Relaxed structures from a DFT study of CHOH adsorbed on Mo(110) precovered with 6.2 O per nm²

They can include metastable forms and reference structures, such as a clean host or a free molecule. Learned potentials proposed many of the starting structures, and made any amorphous part.

A slab (CH2Mo64O8), relaxed in rev-vdW-DF2 with the first 32 atoms held:
75
Lattice="10.9074 0 0 -3.6358 10.2836 0 0 0 22.5" pbc="T T F"
Mo 0 0 6
Mo 2.727 0 6
Mo 5.454 0 6
Mo 8.181 0 6
Mo -0.909 2.571 6
Mo 1.818 2.571 6
Mo 4.545 2.571 6
Mo 7.272 2.571 6
Mo -1.818 5.142 6
Mo 0.909 5.142 6
Mo 3.636 5.142 6
Mo 6.363 5.142 6
Mo -2.727 7.713 6
Mo 0 7.713 6
Mo 2.727 7.713 6
Mo 5.454 7.713 6
Mo 0.909 1.285 8.226
Mo 3.636 1.285 8.226
Mo 6.363 1.285 8.226
Mo 9.089 1.285 8.226
Mo 0 3.856 8.226
Mo 2.727 3.856 8.226
Mo 5.454 3.856 8.226
Mo 8.181 3.856 8.226
Mo -0.909 6.427 8.226
Mo 1.818 6.427 8.226
Mo 4.545 6.427 8.226
Mo 7.272 6.427 8.226
Mo -1.818 8.998 8.226
Mo 0.909 8.998 8.226
Mo 3.636 8.998 8.226
Mo 6.363 8.998 8.226
Mo 2.731 0 10.416
Mo 5.423 0.007 10.405
Mo 4.517 2.543 10.448
Mo 3.636 5.141 10.446
Mo 9.063 5.143 10.434
Mo -3.627 10.278 10.428
Mo 4.531 10.279 10.433
Mo 1.813 2.565 10.496
Mo 7.243 2.571 10.507
Mo 9.982 2.567 10.494
Mo 0.895 5.159 10.486
Mo 6.354 5.151 10.48
Mo -2.722 7.73 10.49
Mo -0.016 7.729 10.47
Mo 2.732 7.702 10.481
Mo 5.466 7.704 10.521
Mo -0.176 3.914 12.645
Mo 1.895 6.395 12.632
Mo 0.891 9.012 12.648
Mo 3.554 9.098 12.567
Mo 1.01 1.261 12.696
Mo 3.711 1.251 12.667
Mo 6.451 1.28 12.694
Mo 9.175 1.292 12.675
Mo 2.68 3.928 12.693
Mo 5.27 3.878 12.659
Mo 8.088 3.97 12.745
Mo -0.892 6.354 12.694
Mo 7.354 6.413 12.7
Mo -1.903 9.08 12.656
Mo 6.301 9.078 12.689
Mo 4.468 6.492 12.797
O -0.351 2.295 13.831
O 2.34 2.321 13.825
O 0.423 7.389 13.801
O 4.842 8.217 13.849
O 5.06 2.183 13.856
O 7.84 2.236 13.861
O 7.738 8.125 13.865
C 6.541 4.622 14.216
O 6.031 6.019 14.44
H 6.684 4.147 15.198
H 6.341 6.513 15.235

A slab (CH2Mo64O8), relaxed in rev-vdW-DF2 with the first 32 atoms held:
75
Lattice="10.9074 0 0 -3.6358 10.2836 0 0 0 22.5" pbc="T T F"
Mo 0 0 6
Mo 2.727 0 6
Mo 5.454 0 6
Mo 8.181 0 6
Mo -0.909 2.571 6
Mo 1.818 2.571 6
Mo 4.545 2.571 6
Mo 7.272 2.571 6
Mo -1.818 5.142 6
Mo 0.909 5.142 6
Mo 3.636 5.142 6
Mo 6.363 5.142 6
Mo -2.727 7.713 6
Mo 0 7.713 6
Mo 2.727 7.713 6
Mo 5.454 7.713 6
Mo 0.909 1.285 8.226
Mo 3.636 1.285 8.226
Mo 6.363 1.285 8.226
Mo 9.089 1.285 8.226
Mo 0 3.856 8.226
Mo 2.727 3.856 8.226
Mo 5.454 3.856 8.226
Mo 8.181 3.856 8.226
Mo -0.909 6.427 8.226
Mo 1.818 6.427 8.226
Mo 4.545 6.427 8.226
Mo 7.272 6.427 8.226
Mo -1.818 8.998 8.226
Mo 0.909 8.998 8.226
Mo 3.636 8.998 8.226
Mo 6.363 8.998 8.226
Mo 1.841 2.566 10.435
Mo 4.556 2.572 10.433
Mo 7.262 2.591 10.406
Mo 9.994 2.562 10.443
Mo -0.03 7.702 10.434
Mo 8.174 7.726 10.445
Mo 0.036 0.032 10.451
Mo 2.732 0.017 10.498
Mo 5.453 0.004 10.479
Mo 0.905 5.122 10.491
Mo 3.639 5.127 10.483
Mo 6.361 5.141 10.497
Mo 9.081 5.132 10.494
Mo 2.705 7.729 10.457
Mo 5.432 7.721 10.478
Mo 4.544 10.268 10.52
Mo 9.009 1.335 12.578
Mo 6.341 1.357 12.631
Mo 1.722 6.473 12.648
Mo 0.825 1.31 12.691
Mo 3.55 1.342 12.697
Mo 0.112 3.833 12.688
Mo 2.843 3.811 12.695
Mo 5.553 3.845 12.694
Mo 8.279 3.828 12.696
Mo -1.025 6.477 12.66
Mo 4.409 6.489 12.658
Mo 7.244 6.474 12.679
Mo -1.769 8.95 12.687
Mo 0.911 8.86 12.653
Mo 6.423 8.95 12.674
Mo 3.655 9.038 12.834
O 2.256 0.294 13.84
O -1.257 4.831 13.837
O 4.191 4.842 13.841
O 1.475 4.859 13.829
O 6.912 4.88 13.846
O 2.043 10.076 13.765
O 10.283 0.42 13.857
C 5.174 8.142 14.197
H 5.185 7.209 14.803
O 4.469 9.141 14.973
H 5.062 9.929 15.012

A slab (CH2Mo64O8), relaxed in rev-vdW-DF2 with the first 32 atoms held:
75
Lattice="10.9074 0 0 -3.6358 10.2836 0 0 0 22.5" pbc="T T F"
Mo 0 0 6
Mo 2.727 0 6
Mo 5.454 0 6
Mo 8.181 0 6
Mo -0.909 2.571 6
Mo 1.818 2.571 6
Mo 4.545 2.571 6
Mo 7.272 2.571 6
Mo -1.818 5.142 6
Mo 0.909 5.142 6
Mo 3.636 5.142 6
Mo 6.363 5.142 6
Mo -2.727 7.713 6
Mo 0 7.713 6
Mo 2.727 7.713 6
Mo 5.454 7.713 6
Mo 0.909 1.285 8.226
Mo 3.636 1.285 8.226
Mo 6.363 1.285 8.226
Mo 9.089 1.285 8.226
Mo 0 3.856 8.226
Mo 2.727 3.856 8.226
Mo 5.454 3.856 8.226
Mo 8.181 3.856 8.226
Mo -0.909 6.427 8.226
Mo 1.818 6.427 8.226
Mo 4.545 6.427 8.226
Mo 7.272 6.427 8.226
Mo -1.818 8.998 8.226
Mo 0.909 8.998 8.226
Mo 3.636 8.998 8.226
Mo 6.363 8.998 8.226
Mo 5.425 0.013 10.411
Mo 8.152 0.002 10.439
Mo 4.523 2.564 10.416
Mo 3.638 5.149 10.413
Mo 9.062 5.143 10.443
Mo -3.625 10.279 10.446
Mo 2.747 0.011 10.466
Mo 1.817 2.578 10.492
Mo 7.247 2.566 10.488
Mo 9.981 2.568 10.497
Mo 0.9 5.156 10.48
Mo 6.373 5.156 10.479
Mo -2.717 7.742 10.493
Mo -0.022 7.73 10.494
Mo 2.743 7.697 10.473
Mo 5.47 7.71 10.517
Mo 5.285 3.877 12.54
Mo -0.173 3.911 12.639
Mo 1.924 6.351 12.613
Mo 3.562 9.109 12.565
Mo 3.68 1.239 12.675
Mo 0.894 1.28 12.671
Mo 6.372 1.313 12.682
Mo 9.112 1.303 12.673
Mo 2.729 3.826 12.7
Mo -0.861 6.356 12.7
Mo 7.399 6.462 12.69
Mo 0.946 8.957 12.669
Mo 6.278 9.093 12.695
Mo 8.051 3.979 12.773
Mo 4.476 6.478 12.775
Mo -1.908 9.113 12.783
O 2.292 2.231 13.837
O -0.419 2.303 13.837
O 0.532 7.27 13.812
O 4.824 8.185 13.845
O 7.739 2.213 13.863
O 7.669 8.13 13.896
O -0.396 9.9 13.864
C 6.487 4.51 14.205
O 6.014 5.939 14.389
H 6.59 4.058 15.204
H 6.244 6.404 15.227

A slab (CH2Mo64O8), relaxed in rev-vdW-DF2 with the first 32 atoms held:
75
Lattice="10.9074 0 0 -3.6358 10.2836 0 0 0 22.5" pbc="T T F"
Mo 0 0 6
Mo 2.727 0 6
Mo 5.454 0 6
Mo 8.181 0 6
Mo -0.909 2.571 6
Mo 1.818 2.571 6
Mo 4.545 2.571 6
Mo 7.272 2.571 6
Mo -1.818 5.142 6
Mo 0.909 5.142 6
Mo 3.636 5.142 6
Mo 6.363 5.142 6
Mo -2.727 7.713 6
Mo 0 7.713 6
Mo 2.727 7.713 6
Mo 5.454 7.713 6
Mo 0.909 1.285 8.226
Mo 3.636 1.285 8.226
Mo 6.363 1.285 8.226
Mo 9.089 1.285 8.226
Mo 0 3.856 8.226
Mo 2.727 3.856 8.226
Mo 5.454 3.856 8.226
Mo 8.181 3.856 8.226
Mo -0.909 6.427 8.226
Mo 1.818 6.427 8.226
Mo 4.545 6.427 8.226
Mo 7.272 6.427 8.226
Mo -1.818 8.998 8.226
Mo 0.909 8.998 8.226
Mo 3.636 8.998 8.226
Mo 6.363 8.998 8.226
Mo 10.867 0.014 10.433
Mo -1.799 5.14 10.432
Mo 0.922 5.143 10.425
Mo 6.356 5.13 10.441
Mo 3.617 5.152 10.411
Mo 1.825 10.269 10.444
Mo 2.708 0.018 10.469
Mo 8.156 0.017 10.495
Mo -0.907 2.588 10.49
Mo 1.794 2.594 10.469
Mo 4.535 2.573 10.467
Mo 7.29 2.571 10.508
Mo 0.002 7.706 10.495
Mo 2.724 7.686 10.465
Mo 5.436 7.706 10.496
Mo 8.176 7.704 10.487
Mo 3.663 1.224 12.614
Mo 2.715 3.857 12.645
Mo 5.384 3.915 12.581
Mo -1.975 9.048 12.637
Mo 0.837 9.045 12.648
Mo 0.9 1.191 12.697
Mo -0.086 3.932 12.666
Mo 8.107 3.901 12.695
Mo -0.797 6.386 12.699
Mo 1.913 6.387 12.681
Mo 4.618 6.412 12.688
Mo 7.381 6.396 12.682
Mo 6.279 9.032 12.671
Mo 9.156 1.192 12.758
Mo 6.243 1.288 12.763
Mo 3.554 9.049 12.755
O 2.212 2.234 13.796
O -2.164 7.427 13.826
O 0.539 7.444 13.821
O 6.012 7.406 13.832
O 6.68 3.016 13.852
O 9.568 2.967 13.856
O 3.264 7.347 13.879
C 7.083 0.18 14.359
O 8.391 0.744 14.789
H 8.236 1.602 15.248
H 2.87 10.205 15.264

A slab (CH2Mo64O8), relaxed in rev-vdW-DF2 with the first 32 atoms held:
75
Lattice="10.9074 0 0 -3.6358 10.2836 0 0 0 22.5" pbc="T T F"
Mo 0 0 6
Mo 2.727 0 6
Mo 5.454 0 6
Mo 8.181 0 6
Mo -0.909 2.571 6
Mo 1.818 2.571 6
Mo 4.545 2.571 6
Mo 7.272 2.571 6
Mo -1.818 5.142 6
Mo 0.909 5.142 6
Mo 3.636 5.142 6
Mo 6.363 5.142 6
Mo -2.727 7.713 6
Mo 0 7.713 6
Mo 2.727 7.713 6
Mo 5.454 7.713 6
Mo 0.909 1.285 8.226
Mo 3.636 1.285 8.226
Mo 6.363 1.285 8.226
Mo 9.089 1.285 8.226
Mo 0 3.856 8.226
Mo 2.727 3.856 8.226
Mo 5.454 3.856 8.226
Mo 8.181 3.856 8.226
Mo -0.909 6.427 8.226
Mo 1.818 6.427 8.226
Mo 4.545 6.427 8.226
Mo 7.272 6.427 8.226
Mo -1.818 8.998 8.226
Mo 0.909 8.998 8.226
Mo 3.636 8.998 8.226
Mo 6.363 8.998 8.226
Mo 5.421 0.003 10.435
Mo 0.894 5.135 10.444
Mo 3.649 5.138 10.433
Mo 6.371 5.146 10.425
Mo 9.062 5.148 10.413
Mo 7.27 10.278 10.436
Mo 2.716 0.009 10.468
Mo 8.164 0.013 10.481
Mo 1.828 2.574 10.499
Mo 4.546 2.597 10.48
Mo 7.254 2.587 10.474
Mo 9.999 2.563 10.477
Mo -0.021 7.705 10.509
Mo 2.711 7.704 10.497
Mo 5.453 7.707 10.498
Mo 8.162 7.692 10.462
Mo 9.141 1.241 12.62
Mo -0.076 3.938 12.582
Mo 3.458 9.048 12.641
Mo 6.383 1.208 12.692
Mo 0.812 1.304 12.724
Mo 3.722 1.256 12.687
Mo 2.649 3.909 12.7
Mo 5.36 3.933 12.666
Mo 8.168 3.874 12.653
Mo -0.831 6.424 12.696
Mo 1.9 6.418 12.685
Mo 4.646 6.398 12.701
Mo 7.363 6.407 12.682
Mo -1.969 9.091 12.674
Mo 0.819 9.084 12.72
Mo 6.312 9.067 12.69
O 7.691 2.244 13.799
O 1.223 2.953 13.834
O 3.282 7.425 13.832
O 5.977 7.462 13.827
O 4.083 2.958 13.851
O -2.191 7.376 13.863
O 0.554 7.388 13.876
C -0.642 9.962 14.252
H 2.861 0.788 14.497
H -0.345 8.434 15.358
O -0.473 9.403 15.488

A slab (Mo64O7), relaxed in rev-vdW-DF2 with the first 32 atoms held:
71
Lattice="10.9074 0 0 -3.6358 10.2836 0 0 0 22.5" pbc="T T F"
Mo 0 0 6
Mo 2.727 0 6
Mo 5.454 0 6
Mo 8.181 0 6
Mo -0.909 2.571 6
Mo 1.818 2.571 6
Mo 4.545 2.571 6
Mo 7.272 2.571 6
Mo -1.818 5.142 6
Mo 0.909 5.142 6
Mo 3.636 5.142 6
Mo 6.363 5.142 6
Mo -2.727 7.713 6
Mo 0 7.713 6
Mo 2.727 7.713 6
Mo 5.454 7.713 6
Mo 0.909 1.285 8.226
Mo 3.636 1.285 8.226
Mo 6.363 1.285 8.226
Mo 9.089 1.285 8.226
Mo 0 3.856 8.226
Mo 2.727 3.856 8.226
Mo 5.454 3.856 8.226
Mo 8.181 3.856 8.226
Mo -0.909 6.427 8.226
Mo 1.818 6.427 8.226
Mo 4.545 6.427 8.226
Mo 7.272 6.427 8.226
Mo -1.818 8.998 8.226
Mo 0.909 8.998 8.226
Mo 3.636 8.998 8.226
Mo 6.363 8.998 8.226
Mo 5.431 0.013 10.414
Mo 3.645 5.143 10.403
Mo 9.063 5.153 10.423
Mo 2.748 0.012 10.483
Mo 1.824 2.577 10.496
Mo 4.55 2.587 10.463
Mo 7.269 2.558 10.48
Mo 9.989 2.557 10.492
Mo 6.369 5.149 10.476
Mo 0.901 5.15 10.48
Mo -2.731 7.738 10.5
Mo -0.024 7.732 10.502
Mo 2.733 7.7 10.466
Mo 5.462 7.721 10.491
Mo -3.633 10.281 10.459
Mo 4.516 10.283 10.451
Mo -0.193 3.924 12.626
Mo 5.333 3.963 12.568
Mo 1.908 6.335 12.6
Mo 3.558 9.096 12.58
Mo 3.686 1.222 12.685
Mo 0.883 1.28 12.679
Mo 6.357 1.286 12.677
Mo 9.101 1.298 12.694
Mo 2.757 3.818 12.701
Mo 8.106 3.959 12.703
Mo -0.85 6.364 12.711
Mo 4.488 6.442 12.693
Mo 7.39 6.412 12.654
Mo 0.944 8.944 12.679
Mo 6.268 9.075 12.708
Mo -1.921 9.114 12.802
O 2.293 2.232 13.834
O -0.433 2.298 13.839
O 7.612 2.366 13.829
O 0.546 7.258 13.827
O 4.85 8.074 13.813
O 7.648 8.042 13.855
O -0.407 9.88 13.876
